Relaxed crystal structures

HfZr3N4 (Cmmm), relaxed in r2SCAN:
{"group": "Cmmm", "cell": {"a": 6.471, "b": 9.143, "c": 3.23}, "sites": [["Hf", "2a", 0, 0, 0], ["Zr", "2b", 0.5, 0, 0], ["Zr", "4f", 0.25, 0.25, 0.5], ["N", "4h", 0.2422, 0, 0.5], ["N", "4i", 0, 0.246, 0]]}

HfN (Fm-3m), relaxed in revTPSS:
{"group": "Fm-3m", "cell": {"a": 4.522}, "sites": [["Hf", "4a", 0, 0, 0], ["N", "4b", 0.5, 0.5, 0.5]]}

HfN (P63/mmc), relaxed in revTPSS:
{"group": "P6_3/mmc", "cell": {"a": 3.168, "c": 10.653}, "sites": [["Hf", "2a", 0, 0, 0], ["Hf", "2c", "1/3", "2/3", 0.25], ["N", "4f", "1/3", "2/3", 0.6197]]}
